Relaxed structures from a DFT study of interstitial O in amorphous In-Ga-Zn oxide (In:Ga:Zn = 5:1:6)

They can include metastable forms and reference structures, such as a clean host or a free molecule. Learned potentials proposed many of the starting structures, and made any amorphous part.

A periodic cell (Ga6In30O91Zn36), relaxed in r2SCAN:
163
Lattice="12.7801 0 0 0 12.7801 0 0 0 12.7801" pbc="T T T"
Zn 1.622 2.986 0.043
Zn 11.84 1.447 0.203
Zn 1.92 5.979 0.186
Zn 8.174 6.996 0.215
O 2.15 10.309 0.179
O 12.114 9.88 0.3
Zn 9.778 3.95 0.356
O 7.211 0.083 0.5
O 10.16 12.028 0.471
O 5.537 9.603 0.606
O 4.161 12.777 0.676
In 11.686 6.275 0.755
Zn 4.464 8.031 0.839
O 5.377 2.829 1.123
In 8.85 1.051 1.272
O 0.375 2.333 1.272
Zn 6.859 4.066 1.305
O 11 0.086 1.419
In 5.676 11.616 1.359
O 8.524 3.044 1.743
O 0.782 5.541 1.694
In 8.666 9.957 1.716
O 8.074 7.991 1.815
O 10.863 4.605 1.989
O 1.251 8.589 2.247
Zn 2.462 10.101 2.172
O 11.231 7.545 2.362
In 12.084 9.44 2.401
Ga 4.984 2.064 2.728
Zn 12.657 4.014 2.703
O 6.675 5.324 2.734
O 4.368 7.682 2.735
Zn 1.13 1.237 2.765
O 4.197 10.666 2.764
O 7.063 10.769 2.83
O 10.266 10.399 2.926
O 1.807 11.891 3.039
O 3.135 1.606 3.076
O 5.634 0.37 3.153
Zn 7.854 6.769 3.201
O 8.958 0.516 3.328
In 9.403 3.941 3.418
In 1.531 6.714 3.373
In 5.639 9.219 3.369
Zn 10.648 12.294 3.429
O 2.994 5.232 3.477
O 12.38 0.321 3.726
In 4.958 5.89 3.718
In 3.719 12.404 3.854
Zn 7.277 12.463 3.942
O 0.813 2.907 4.019
Ga 11.048 6.714 3.977
O 5.028 3.226 4.143
O 9.361 5.942 4.2
O 12.473 5.587 4.283
In 2.85 3.383 4.384
O 12.387 10.162 4.368
O 6.682 7.656 4.48
Ga 0.69 11.652 4.536
O 7.96 3.103 4.668
O 10.797 3.021 4.774
Zn 10.528 9.802 5.08
Zn 12.444 1.656 5.162
O 1.847 7.612 5.229
In 9.235 1.633 5.35
O 11.156 7.952 5.315
O 5.131 9.778 5.351
O 8.638 10.197 5.351
O 1.921 10.396 5.615
O 5.016 5.341 5.738
Zn 3.334 8.975 5.673
O 10.357 12.572 5.726
In 6.351 3.724 5.774
Zn 0.449 8.953 5.798
O 7.576 0.196 5.858
O 3.911 12.502 5.905
In 7.177 8.891 6.043
In 12.069 4.494 6.066
Zn 8.821 6.066 6.065
O 0.508 12.639 6.133
O 3.003 2.672 6.263
Ga 8.848 11.681 6.348
Zn 5.111 11.171 6.84
O 12.425 2.574 6.927
O 1.159 4.838 7.044
O 7.55 5.004 6.997
O 10.518 5.53 7.101
O 8.684 7.761 7.083
O 11.264 10.033 7.147
Zn 11.721 11.921 7.102
In 4.296 1.372 7.196
O 3.788 7.704 7.157
In 2.114 11.764 7.235
Zn 5.286 6.305 7.251
In 1.949 6.708 7.356
In 10.889 7.789 7.425
O 9.141 2.192 7.453
O 6.014 2.546 7.559
O 0.332 8.075 7.629
O 6.35 9.8 7.694
In 1.611 2.853 7.783
In 7.466 0.993 8.11
O 3.589 10.488 8.096
O 8.612 11.796 8.148
O 2.508 0.799 8.239
Zn 11.04 2.028 8.18
O 5.617 12.688 8.153
In 8.961 4.224 8.319
Zn 4.8 8.826 8.423
O 11.397 0.234 8.72
Zn 7.796 7.489 8.816
O 5.902 6.977 8.872
Zn 12.467 9.61 8.941
O 0.862 11.215 8.955
O 3.442 3.057 9.149
Zn 7.35 10.67 9.069
O 2.674 6.36 9.527
O 10.936 8.225 9.524
Zn 5.533 3.044 9.628
O 10.573 3.355 9.58
O 12.484 5.751 9.645
Zn 9.87 12.238 9.613
O 0.672 2.196 9.749
O 8.773 5.961 9.662
Zn 0.246 0.144 9.786
O 7.625 3.442 9.909
O 7.989 9.039 9.956
In 2.678 10.2 9.968
Zn 4.894 12.402 9.954
O 8.463 0.739 10.092
Zn 2.687 1.474 10.109
Zn 3.044 4.54 10.262
Zn 0.989 7.014 10.322
O 4.467 9.012 10.389
In 12.502 3.884 10.532
In 10.663 6.283 10.48
O 1.084 9.004 10.554
O 10.838 10.896 10.629
O 6.376 11.314 10.639
O 3.109 12.116 10.629
Zn 9.198 2.43 10.71
O 5.071 4.771 10.655
In 4.522 6.902 10.652
O 5.51 1.39 10.772
In 7.122 5.263 10.892
In 9.751 9.153 11.086
Zn 7.123 0.214 11.391
In 6.49 9.378 11.55
O 1.628 4.461 11.646
O 6.516 7.192 11.754
O 0.106 12.727 11.9
O 2.7 1.664 12.041
O 11.238 4.799 12.005
O 10.05 7.343 12.223
Ga 11.602 11.415 12.21
O 0.436 7.241 12.338
O 10.055 2.053 12.438
Zn 4.701 1.659 12.526
O 3.468 6.938 12.489
Ga 0.901 9.031 12.454
O 8.415 9.941 12.478
In 2.352 12.37 12.563
O 8.071 5.006 12.742

A periodic cell (Ga6In30O91Zn36), relaxed in HSE06:
163
Lattice="12.7801 0 0 0 12.7801 0 0 0 12.7801" pbc="T T T"
Zn 1.638 2.959 0.034
Zn 11.826 1.439 0.199
Zn 1.946 5.979 0.19
Zn 8.199 6.996 0.193
O 2.135 10.32 0.203
O 12.127 9.883 0.307
Zn 9.785 3.961 0.366
O 10.184 12.043 0.448
O 7.221 0.081 0.507
O 5.544 9.609 0.58
O 4.179 12.747 0.658
In 11.718 6.268 0.752
Zn 4.516 8.008 0.849
O 5.386 2.817 1.137
In 8.831 1.076 1.281
O 0.377 2.321 1.257
Zn 6.864 4.072 1.32
O 10.929 0.115 1.394
In 5.682 11.598 1.36
O 0.799 5.551 1.705
In 8.645 9.918 1.721
O 8.532 3.059 1.767
O 8.146 7.946 1.813
O 10.876 4.604 1.991
Zn 2.444 10.111 2.193
O 1.245 8.59 2.298
O 11.263 7.521 2.361
In 12.076 9.422 2.398
Ga 4.989 2.06 2.74
Zn 12.674 4.012 2.693
O 6.631 5.344 2.724
O 4.398 7.683 2.746
Zn 1.119 1.23 2.765
O 4.196 10.671 2.765
O 7.053 10.748 2.828
O 10.259 10.39 2.89
O 3.142 1.603 3.074
O 1.812 11.9 3.072
O 5.628 0.364 3.153
Zn 7.826 6.764 3.214
O 8.953 0.525 3.329
In 9.431 3.935 3.428
In 1.504 6.71 3.401
In 5.609 9.236 3.419
Zn 10.638 12.29 3.396
O 2.969 5.232 3.522
O 12.37 0.308 3.721
In 4.926 5.878 3.705
In 3.721 12.407 3.85
Zn 7.28 12.464 3.93
O 0.823 2.894 4.009
Ga 11.038 6.704 3.975
O 5.024 3.208 4.161
O 9.357 5.929 4.195
O 12.46 5.579 4.301
O 12.369 10.169 4.349
In 2.851 3.361 4.383
O 6.716 7.723 4.485
Ga 0.673 11.652 4.543
O 7.971 3.113 4.667
O 10.794 3.013 4.787
Zn 10.529 9.8 5.077
Zn 12.435 1.659 5.152
O 1.814 7.608 5.247
O 11.137 7.945 5.311
In 9.226 1.64 5.354
O 5.092 9.777 5.372
O 8.651 10.217 5.366
O 1.882 10.401 5.64
O 5.082 5.362 5.708
Zn 3.295 8.985 5.708
O 10.352 12.596 5.738
In 6.367 3.727 5.772
Zn 0.42 8.962 5.807
O 7.577 0.205 5.853
O 3.895 12.517 5.895
In 12.073 4.499 6.083
Zn 8.839 6.056 6.074
In 7.213 8.906 6.055
O 0.506 12.65 6.13
O 3.007 2.695 6.272
Ga 8.851 11.706 6.349
Zn 5.094 11.175 6.84
O 12.434 2.587 6.926
O 7.58 4.976 6.997
O 1.148 4.843 7.071
O 10.536 5.535 7.106
O 8.688 7.755 7.087
O 11.295 10.028 7.131
Zn 11.722 11.931 7.099
In 4.292 1.376 7.18
Zn 5.249 6.32 7.238
O 3.753 7.687 7.167
In 2.105 11.782 7.232
In 1.92 6.709 7.362
In 10.886 7.784 7.421
O 9.133 2.187 7.458
O 6.009 2.536 7.541
O 0.315 8.058 7.639
O 6.35 9.797 7.677
In 1.614 2.859 7.783
In 7.46 0.993 8.104
O 3.567 10.476 8.068
O 8.604 11.799 8.144
O 5.612 12.698 8.142
O 2.516 0.811 8.231
Zn 11.043 2.034 8.174
In 8.955 4.213 8.333
Zn 4.803 8.819 8.41
O 11.393 0.239 8.723
Zn 7.794 7.477 8.823
O 5.893 6.988 8.853
Zn 12.467 9.607 8.92
O 0.863 11.219 8.94
Zn 7.344 10.663 9.056
O 3.431 3.074 9.15
O 2.677 6.372 9.54
O 10.916 8.221 9.509
Zn 5.53 3.046 9.629
O 10.575 3.362 9.575
Zn 9.865 12.24 9.606
O 0.668 2.219 9.748
O 12.48 5.765 9.667
O 8.775 5.95 9.672
Zn 0.234 0.141 9.793
O 7.622 3.449 9.91
In 2.678 10.191 9.933
O 7.988 9.041 9.952
Zn 4.904 12.404 9.951
O 8.452 0.741 10.082
Zn 2.688 1.497 10.102
Zn 3.048 4.557 10.269
Zn 0.998 7.021 10.338
O 4.457 9.009 10.371
In 12.504 3.902 10.526
In 10.66 6.287 10.476
O 5.085 4.787 10.641
In 4.534 6.91 10.648
O 1.092 9.021 10.555
O 10.817 10.888 10.636
O 6.381 11.307 10.633
O 3.112 12.089 10.606
Zn 9.197 2.425 10.701
O 5.508 1.387 10.774
In 7.126 5.257 10.899
In 9.742 9.148 11.075
Zn 7.125 0.202 11.392
In 6.499 9.379 11.541
O 1.629 4.45 11.658
O 6.532 7.196 11.732
O 0.099 12.719 11.893
O 2.707 1.631 12.037
O 11.251 4.811 12.005
O 10.077 7.35 12.203
Ga 11.606 11.402 12.201
O 10.036 2.071 12.443
O 0.471 7.254 12.355
Ga 0.903 9.049 12.445
Zn 4.714 1.643 12.538
O 3.52 6.907 12.499
O 8.415 9.899 12.486
In 2.388 12.345 12.532
O 8.069 5.001 12.737

A periodic cell (Ga6In30O91Zn36, charge -1, net moment 1 μB), relaxed in r2SCAN:
163
Lattice="12.7801 0 0 0 12.7801 0 0 0 12.7801" pbc="T T T"
O 8.067 4.996 0.015
Zn 11.815 1.414 0.221
Zn 1.889 5.957 0.158
Zn 8.191 7.001 0.224
O 12.084 9.861 0.195
Zn 9.783 3.94 0.37
Zn 1.97 2.961 0.549
O 4.218 12.715 0.53
O 7.302 12.688 0.496
O 5.575 9.524 0.603
In 11.666 6.293 0.758
Zn 4.546 7.909 0.766
O 10.752 12.586 0.96
O 5.514 2.696 1.079
In 8.886 1.001 1.19
O 0.232 2.389 1.293
Zn 6.896 3.985 1.339
In 5.637 11.562 1.333
O 1.252 11.642 1.643
O 8.569 2.979 1.74
O 0.745 5.536 1.682
Zn 2.466 10.01 1.745
In 8.58 9.867 1.794
O 7.997 7.909 1.878
O 10.796 4.671 2.009
O 1.281 8.535 2.136
O 2.897 2.303 2.318
O 11.256 7.603 2.345
In 12.182 9.492 2.312
Ga 4.757 2 2.598
O 4.085 10.507 2.581
Zn 1.079 1.257 2.735
Zn 12.589 3.976 2.65
O 4.496 7.525 2.657
O 6.705 5.189 2.842
O 10.288 10.369 2.826
O 6.983 10.758 2.869
Zn 10.69 12.289 3.059
O 5.404 0.306 3.182
O 8.978 0.465 3.266
In 1.445 6.728 3.348
Zn 7.748 6.731 3.296
In 5.59 9.144 3.343
In 9.345 3.953 3.416
O 2.888 5.259 3.552
In 4.882 5.707 3.648
O 2.073 12.533 3.607
O 12.295 0.282 3.683
Ga 11.008 6.754 3.943
Zn 7.212 12.573 3.859
O 0.695 2.901 4.074
O 4.891 3.121 4.081
O 9.331 5.958 4.211
In 3.929 11.831 4.192
In 2.731 3.352 4.323
O 12.428 5.623 4.26
O 12.469 10.207 4.279
O 7.911 3.016 4.619
O 6.668 7.758 4.576
Ga 0.692 11.747 4.582
O 10.744 3.04 4.753
Zn 10.618 9.881 4.993
Zn 12.38 1.59 5.174
O 1.807 7.654 5.189
O 4.877 10.044 5.169
In 9.247 1.616 5.337
O 11.113 7.995 5.281
O 8.739 10.224 5.345
In 6.313 3.65 5.711
O 5.037 5.294 5.689
Zn 3.273 8.969 5.66
O 1.912 10.444 5.661
O 7.532 0.197 5.801
Zn 0.419 9.004 5.809
O 10.348 12.627 5.832
In 12.057 4.46 5.997
Zn 8.84 6.032 6.085
In 7.36 8.905 6.087
O 3.903 12.51 6.12
O 2.937 2.645 6.223
O 0.45 12.662 6.196
Ga 8.822 11.733 6.329
O 12.36 2.567 6.918
O 1.152 4.809 6.966
O 7.538 4.965 6.956
Zn 5.069 11.201 7.013
O 10.535 5.52 7.084
O 3.819 7.676 7.07
O 8.733 7.726 7.143
O 11.446 9.994 7.086
Zn 5.38 6.283 7.176
Zn 11.69 11.925 7.168
In 4.229 1.435 7.299
In 1.992 6.646 7.263
In 2.076 11.764 7.33
In 10.927 7.756 7.401
O 9.116 2.19 7.452
O 5.993 2.554 7.534
O 0.347 7.956 7.586
O 6.314 9.789 7.605
In 1.546 2.84 7.767
In 7.443 1.016 8.127
O 8.571 11.78 8.138
Zn 11.035 2.04 8.23
O 3.554 10.449 8.211
O 2.427 0.825 8.274
In 8.954 4.216 8.316
O 5.614 12.724 8.251
Zn 4.751 8.79 8.407
O 11.349 0.231 8.772
O 5.917 6.988 8.811
Zn 12.598 9.525 8.844
Zn 7.815 7.475 8.882
O 0.837 11.208 9.01
Zn 7.287 10.67 9.051
O 3.454 3.018 9.161
O 2.717 6.233 9.472
O 10.947 8.226 9.521
Zn 5.529 3.043 9.633
O 10.557 3.376 9.6
Zn 9.81 12.254 9.642
O 0.628 2.21 9.73
O 12.5 5.626 9.663
O 8.783 5.941 9.682
Zn 0.189 0.106 9.848
O 7.605 3.443 9.889
O 8.015 9.073 9.949
Zn 4.846 12.432 10.035
O 8.411 0.754 10.095
Zn 2.577 1.484 10.164
Zn 1.023 6.905 10.192
In 2.714 10.187 10.167
O 1.063 8.863 10.344
Zn 3.033 4.435 10.381
O 4.512 8.947 10.389
In 10.699 6.255 10.466
In 4.524 6.839 10.598
O 6.343 11.286 10.645
Zn 9.187 2.436 10.686
In 12.561 3.825 10.708
O 5.09 4.744 10.669
O 3.052 12.181 10.655
O 5.557 1.4 10.777
In 7.143 5.223 10.938
O 10.638 11.063 10.893
In 9.792 9.171 11.113
Zn 7.093 0.195 11.405
In 6.509 9.347 11.54
O 6.538 7.161 11.741
O 1.686 4.314 11.815
O 0.097 12.761 11.862
O 11.223 4.799 12.033
O 2.675 1.68 12.083
O 0.392 7.178 12.248
O 10.047 7.326 12.209
Ga 0.79 8.971 12.223
O 10.04 2.072 12.397
Ga 11.548 11.55 12.412
Zn 4.658 1.657 12.473
O 3.491 6.836 12.453
O 8.421 9.833 12.549
O 2.239 10.094 12.466
In 2.268 12.394 12.642

A periodic cell (Ga6In30O91Zn36, charge -1, net moment 1 μB), relaxed in HSE06:
163
Lattice="12.7801 0 0 0 12.7801 0 0 0 12.7801" pbc="T T T"
O 8.074 4.986 0.008
Zn 11.815 1.395 0.228
Zn 1.917 5.961 0.159
Zn 8.218 6.993 0.207
O 12.106 9.876 0.218
Zn 9.795 3.942 0.379
Zn 1.964 2.938 0.538
O 4.243 12.678 0.495
O 7.304 12.695 0.493
O 5.593 9.522 0.577
In 11.701 6.278 0.755
Zn 4.611 7.88 0.785
O 10.739 12.585 0.946
O 5.521 2.69 1.089
In 8.88 1.006 1.187
O 0.238 2.377 1.292
In 5.646 11.54 1.321
Zn 6.91 3.982 1.353
O 1.266 11.669 1.607
O 0.766 5.542 1.693
Zn 2.462 10.009 1.745
O 8.582 2.979 1.758
In 8.563 9.839 1.786
O 8.072 7.874 1.874
O 10.815 4.663 2.01
O 1.28 8.544 2.183
O 2.912 2.3 2.336
O 11.286 7.566 2.348
In 12.165 9.461 2.319
Ga 4.77 2.01 2.612
Zn 12.609 3.967 2.644
O 4.094 10.516 2.567
Zn 1.085 1.248 2.747
O 4.535 7.535 2.68
O 6.667 5.214 2.817
O 10.275 10.351 2.795
O 6.977 10.741 2.858
Zn 10.686 12.277 3.034
O 5.402 0.309 3.18
O 8.98 0.466 3.25
Zn 7.723 6.734 3.304
In 9.377 3.94 3.421
In 1.424 6.725 3.371
In 5.563 9.171 3.395
O 2.877 5.27 3.598
In 4.864 5.698 3.64
O 2.058 12.496 3.595
O 12.287 0.273 3.68
Zn 7.219 12.575 3.841
Ga 10.998 6.734 3.946
O 0.711 2.892 4.071
O 4.895 3.122 4.097
O 9.324 5.94 4.204
In 3.918 11.858 4.167
In 2.736 3.345 4.321
O 12.419 5.613 4.278
O 12.449 10.215 4.26
O 7.923 3.033 4.62
O 6.706 7.828 4.58
Ga 0.679 11.748 4.587
O 10.743 3.033 4.771
Zn 10.618 9.871 4.987
Zn 12.376 1.592 5.17
O 1.762 7.655 5.204
O 4.797 10.072 5.161
In 9.235 1.627 5.347
O 11.088 7.981 5.281
O 8.758 10.243 5.365
In 6.334 3.659 5.72
O 5.109 5.321 5.663
Zn 3.215 8.988 5.677
O 1.855 10.446 5.702
O 7.54 0.205 5.784
Zn 0.38 9.02 5.827
O 10.345 12.657 5.849
In 12.068 4.462 6.015
Zn 8.871 6 6.095
In 7.43 8.898 6.11
O 3.885 12.523 6.099
O 2.95 2.678 6.229
O 0.448 12.676 6.192
Ga 8.827 11.758 6.33
O 12.375 2.58 6.923
O 1.148 4.816 6.992
O 7.581 4.928 6.965
Zn 5.05 11.201 6.988
O 10.563 5.522 7.09
O 3.774 7.676 7.073
O 11.461 9.987 7.073
Zn 5.316 6.317 7.164
O 8.748 7.699 7.158
Zn 11.697 11.929 7.163
In 4.231 1.434 7.268
In 1.957 6.655 7.261
In 2.073 11.785 7.331
In 10.932 7.739 7.404
O 9.104 2.178 7.461
O 5.987 2.542 7.52
O 0.327 7.943 7.605
O 6.311 9.783 7.562
In 1.558 2.845 7.766
In 7.436 1.014 8.132
O 8.559 11.78 8.133
Zn 11.041 2.038 8.222
O 3.546 10.455 8.204
O 5.616 12.725 8.226
O 2.445 0.842 8.263
In 8.949 4.194 8.341
Zn 4.747 8.797 8.394
O 11.342 0.229 8.775
O 5.899 7.007 8.792
Zn 12.594 9.531 8.836
Zn 7.806 7.451 8.893
Zn 7.266 10.66 9.024
O 0.832 11.218 8.989
O 3.441 3.042 9.165
O 2.718 6.258 9.491
O 10.925 8.22 9.512
Zn 5.518 3.044 9.632
O 10.555 3.372 9.597
Zn 9.805 12.247 9.637
O 0.63 2.231 9.73
O 12.492 5.647 9.683
O 8.782 5.925 9.697
Zn 0.176 0.098 9.854
O 7.603 3.439 9.902
O 8.005 9.072 9.935
Zn 4.844 12.43 10.014
O 8.405 0.748 10.091
Zn 2.579 1.512 10.162
Zn 1.024 6.923 10.206
In 2.715 10.182 10.154
O 1.054 8.888 10.348
Zn 3.037 4.465 10.38
O 4.501 8.945 10.377
In 10.692 6.258 10.47
In 4.537 6.849 10.6
O 6.336 11.274 10.626
O 3.043 12.169 10.631
Zn 9.194 2.42 10.686
In 12.572 3.848 10.696
O 5.105 4.762 10.652
O 5.546 1.393 10.767
In 7.145 5.209 10.949
O 10.621 11.049 10.902
In 9.773 9.164 11.095
Zn 7.082 0.176 11.395
In 6.514 9.348 11.525
O 6.558 7.16 11.719
O 1.687 4.314 11.818
O 0.086 12.748 11.859
O 11.241 4.805 12.031
O 2.688 1.662 12.087
O 10.073 7.335 12.194
Ga 0.79 8.991 12.221
O 0.425 7.194 12.267
O 10.034 2.077 12.41
Ga 11.538 11.541 12.411
Zn 4.678 1.638 12.484
O 3.548 6.808 12.47
O 8.418 9.808 12.544
O 2.243 10.097 12.465
In 2.299 12.383 12.612

A periodic cell (Ga6In30O91Zn36, charge -2), relaxed in r2SCAN:
163
Lattice="12.7801 0 0 0 12.7801 0 0 0 12.7801" pbc="T T T"
Zn 11.825 1.424 0.206
Zn 1.88 5.924 0.152
Zn 8.195 6.99 0.218
O 12.075 9.839 0.171
Zn 9.786 3.936 0.361
O 4.246 12.688 0.445
O 7.311 12.68 0.519
Zn 1.96 2.924 0.562
O 5.556 9.507 0.646
In 11.666 6.282 0.764
Zn 4.382 7.999 0.804
O 10.772 12.591 0.969
O 5.496 2.704 1.08
In 8.906 0.992 1.188
Zn 6.892 3.983 1.32
O 0.254 2.318 1.351
In 5.617 11.567 1.352
O 1.191 11.831 1.478
O 8.56 2.974 1.729
O 0.74 5.523 1.677
In 8.569 9.855 1.822
Zn 2.334 10.22 1.767
O 8.035 7.885 1.877
O 10.814 4.64 1.995
O 1.275 8.595 2.126
O 2.876 2.247 2.312
O 11.221 7.627 2.311
In 12.161 9.511 2.308
Zn 1.152 0.814 2.466
Ga 4.75 1.999 2.599
Zn 12.611 3.917 2.62
O 4.025 10.553 2.6
O 4.408 7.528 2.686
O 6.651 5.198 2.803
O 10.28 10.385 2.841
O 6.959 10.746 2.878
Zn 10.71 12.302 3.074
O 5.411 0.311 3.174
O 8.982 0.458 3.264
In 1.448 6.74 3.337
Zn 7.699 6.721 3.289
In 5.524 9.149 3.337
In 9.344 3.947 3.404
O 2.842 5.212 3.549
In 4.824 5.671 3.627
O 12.331 0.266 3.686
Ga 10.969 6.806 3.925
Zn 7.217 12.562 3.855
O 2.139 12.731 3.944
O 4.862 3.127 4.072
O 12.422 5.751 4.247
O 9.311 5.96 4.176
In 3.943 11.861 4.246
O 0.59 3.149 4.265
In 2.671 3.262 4.285
O 12.494 10.232 4.281
O 6.646 7.779 4.55
O 7.89 3.005 4.595
O 10.711 3.017 4.724
Ga 0.739 11.766 4.655
Zn 10.627 9.936 5.018
Zn 12.438 1.587 5.125
O 1.83 7.657 5.184
O 4.88 10.039 5.181
In 9.238 1.607 5.325
O 11.057 8.04 5.266
O 8.719 10.23 5.346
In 6.306 3.647 5.7
O 5.064 5.312 5.672
Zn 3.284 8.969 5.678
O 1.91 10.423 5.72
O 7.515 0.198 5.797
Zn 0.425 8.999 5.793
O 10.326 12.599 5.816
In 12.139 4.427 5.872
Zn 8.859 6.022 6.063
In 7.348 8.899 6.072
O 2.958 2.655 6.223
O 3.957 12.481 6.202
Ga 8.793 11.732 6.339
O 0.422 12.646 6.269
O 12.356 2.556 6.889
O 7.558 4.952 6.935
O 1.15 4.817 6.997
O 10.569 5.503 7.021
O 3.825 7.664 7.088
O 8.721 7.713 7.131
O 11.411 9.988 7.098
Zn 5.096 11.193 7.081
Zn 5.391 6.278 7.175
Zn 11.656 11.914 7.178
In 4.233 1.441 7.321
In 1.99 6.647 7.257
O 9.117 2.182 7.441
In 10.926 7.741 7.381
In 2.085 11.755 7.368
O 6 2.555 7.526
O 0.342 7.961 7.564
O 6.329 9.768 7.626
In 1.533 2.835 7.735
In 7.45 1.032 8.151
Zn 11.043 2.042 8.193
O 3.562 10.419 8.244
O 8.562 11.786 8.152
O 2.417 0.833 8.275
In 8.995 4.223 8.282
O 5.638 12.733 8.304
Zn 4.763 8.764 8.43
O 11.319 0.238 8.767
O 5.933 6.964 8.818
Zn 12.59 9.514 8.848
Zn 7.828 7.487 8.883
O 0.828 11.195 9.026
Zn 7.295 10.665 9.079
O 3.493 3.01 9.16
O 2.738 6.222 9.496
O 10.943 8.234 9.512
Zn 5.543 3.04 9.638
O 10.571 3.37 9.583
O 0.637 2.232 9.697
O 12.51 5.639 9.66
O 8.81 5.94 9.658
Zn 9.81 12.248 9.666
Zn 0.173 0.113 9.809
O 7.626 3.441 9.858
O 8.028 9.072 9.97
O 8.417 0.753 10.117
Zn 2.568 1.5 10.149
Zn 4.859 12.435 10.079
Zn 1.045 6.896 10.208
In 2.725 10.15 10.192
O 1.057 8.846 10.349
Zn 3.041 4.42 10.38
O 4.538 8.923 10.413
In 10.715 6.274 10.464
In 4.547 6.819 10.632
O 3.046 12.17 10.614
Zn 9.205 2.438 10.672
In 12.559 3.83 10.683
O 5.109 4.731 10.695
O 6.349 11.271 10.678
O 5.589 1.407 10.79
In 7.172 5.22 10.907
O 10.632 11.073 10.926
In 9.806 9.181 11.139
Zn 7.104 0.185 11.43
In 6.511 9.332 11.576
O 6.577 7.148 11.714
O 0.049 0.045 11.788
O 1.683 4.287 11.814
O 11.227 4.797 12.021
O 2.689 1.689 12.061
O 10.05 7.322 12.204
Ga 0.813 8.952 12.25
O 0.393 7.161 12.253
O 10.047 2.075 12.392
O 2.295 10.03 12.449
Ga 11.603 11.561 12.425
Zn 4.663 1.665 12.469
O 3.479 6.824 12.467
O 8.412 9.82 12.573
In 2.266 12.387 12.572
O 8.074 4.983 12.777

A periodic cell (Ga6In30O91Zn36, charge -2), relaxed in HSE06:
163
Lattice="12.7801 0 0 0 12.7801 0 0 0 12.7801" pbc="T T T"
Zn 11.823 1.408 0.207
Zn 1.905 5.931 0.151
Zn 8.214 6.992 0.204
O 12.101 9.858 0.192
Zn 9.795 3.942 0.371
O 4.293 12.651 0.389
O 7.323 12.681 0.519
Zn 1.955 2.905 0.553
O 5.577 9.505 0.621
In 11.7 6.269 0.763
Zn 4.446 7.97 0.828
O 10.758 12.591 0.957
O 5.502 2.702 1.095
In 8.901 1.001 1.189
O 0.256 2.316 1.344
Zn 6.903 3.985 1.338
In 5.627 11.544 1.343
O 1.24 11.863 1.441
O 8.569 2.977 1.747
O 0.762 5.531 1.688
In 8.549 9.832 1.811
Zn 2.331 10.226 1.764
O 8.107 7.856 1.879
O 10.828 4.638 1.997
O 1.274 8.606 2.169
O 2.886 2.256 2.336
O 11.255 7.594 2.315
In 12.147 9.484 2.311
Zn 1.149 0.803 2.467
Ga 4.755 2.018 2.618
Zn 12.625 3.909 2.612
O 4.039 10.564 2.587
O 4.457 7.536 2.713
O 6.621 5.227 2.784
O 10.266 10.367 2.807
O 6.954 10.735 2.871
Zn 10.703 12.29 3.049
O 5.402 0.319 3.175
O 8.983 0.462 3.251
Zn 7.677 6.732 3.299
In 9.37 3.936 3.408
In 1.419 6.742 3.361
In 5.503 9.176 3.394
O 2.833 5.237 3.601
In 4.813 5.66 3.625
O 12.324 0.255 3.679
Zn 7.219 12.572 3.836
Ga 10.956 6.789 3.926
O 2.122 12.688 3.935
O 4.863 3.143 4.087
O 9.301 5.941 4.171
In 3.938 11.882 4.228
O 0.597 3.151 4.268
In 2.67 3.274 4.291
O 12.41 5.747 4.264
O 12.47 10.237 4.262
O 7.9 3.02 4.597
O 6.687 7.85 4.56
O 10.709 3.008 4.735
Ga 0.717 11.759 4.663
Zn 10.623 9.92 5.008
Zn 12.434 1.587 5.116
O 1.773 7.665 5.201
O 4.793 10.066 5.177
In 9.227 1.617 5.334
O 11.017 8.02 5.27
O 8.738 10.245 5.37
In 6.328 3.655 5.712
O 5.135 5.338 5.651
Zn 3.219 8.988 5.696
O 7.519 0.207 5.779
Zn 0.375 9.024 5.831
O 1.849 10.428 5.761
O 10.322 12.628 5.83
In 12.15 4.42 5.877
Zn 8.894 5.984 6.073
In 7.426 8.885 6.104
O 2.959 2.669 6.224
O 3.938 12.497 6.187
Ga 8.794 11.759 6.337
O 0.42 12.665 6.263
O 12.365 2.564 6.893
O 7.603 4.911 6.946
O 1.15 4.815 7.01
O 10.599 5.495 7.025
O 3.773 7.662 7.089
O 11.453 9.977 7.072
Zn 5.073 11.193 7.059
Zn 5.316 6.312 7.167
In 1.951 6.651 7.242
O 8.739 7.679 7.153
Zn 11.663 11.917 7.17
In 4.23 1.442 7.302
In 10.934 7.707 7.386
In 2.079 11.776 7.371
O 9.104 2.168 7.451
O 5.992 2.543 7.513
O 0.319 7.934 7.593
O 6.323 9.763 7.583
In 1.537 2.832 7.731
O 8.55 11.785 8.144
In 7.441 1.028 8.161
Zn 11.046 2.037 8.187
O 3.552 10.424 8.241
O 2.428 0.848 8.271
In 8.992 4.2 8.31
O 5.637 12.733 8.284
Zn 4.755 8.772 8.418
O 11.312 0.232 8.765
O 5.91 6.986 8.797
Zn 12.586 9.515 8.843
Zn 7.815 7.458 8.899
O 0.819 11.202 9.004
Zn 7.272 10.657 9.05
O 3.486 3.027 9.162
O 2.742 6.242 9.517
O 10.918 8.229 9.501
Zn 5.534 3.041 9.639
O 10.57 3.361 9.583
O 0.64 2.257 9.696
O 12.498 5.661 9.678
O 8.811 5.922 9.675
Zn 9.804 12.241 9.659
Zn 0.158 0.1 9.814
O 7.626 3.438 9.872
O 8.014 9.071 9.953
O 8.411 0.745 10.114
Zn 4.855 12.436 10.065
Zn 2.564 1.529 10.15
Zn 1.047 6.913 10.214
In 2.727 10.146 10.187
Zn 3.044 4.444 10.375
O 1.05 8.868 10.352
O 4.528 8.919 10.403
In 10.707 6.281 10.471
In 4.557 6.827 10.636
O 3.033 12.161 10.595
Zn 9.21 2.421 10.675
In 12.567 3.854 10.671
O 5.125 4.747 10.679
O 6.342 11.261 10.659
O 5.585 1.401 10.78
In 7.175 5.204 10.923
O 10.61 11.056 10.934
In 9.78 9.174 11.118
Zn 7.094 0.164 11.425
In 6.509 9.332 11.558
O 6.596 7.148 11.688
O 0.021 0.042 11.779
O 1.683 4.288 11.815
O 11.242 4.806 12.02
O 2.709 1.677 12.067
O 10.072 7.335 12.191
Ga 0.814 8.971 12.247
O 0.422 7.176 12.271
O 10.037 2.085 12.408
O 2.304 10.024 12.442
Ga 11.589 11.555 12.421
Zn 4.689 1.654 12.477
O 3.536 6.795 12.489
O 8.403 9.79 12.567
In 2.309 12.38 12.554
O 8.079 4.978 12.775
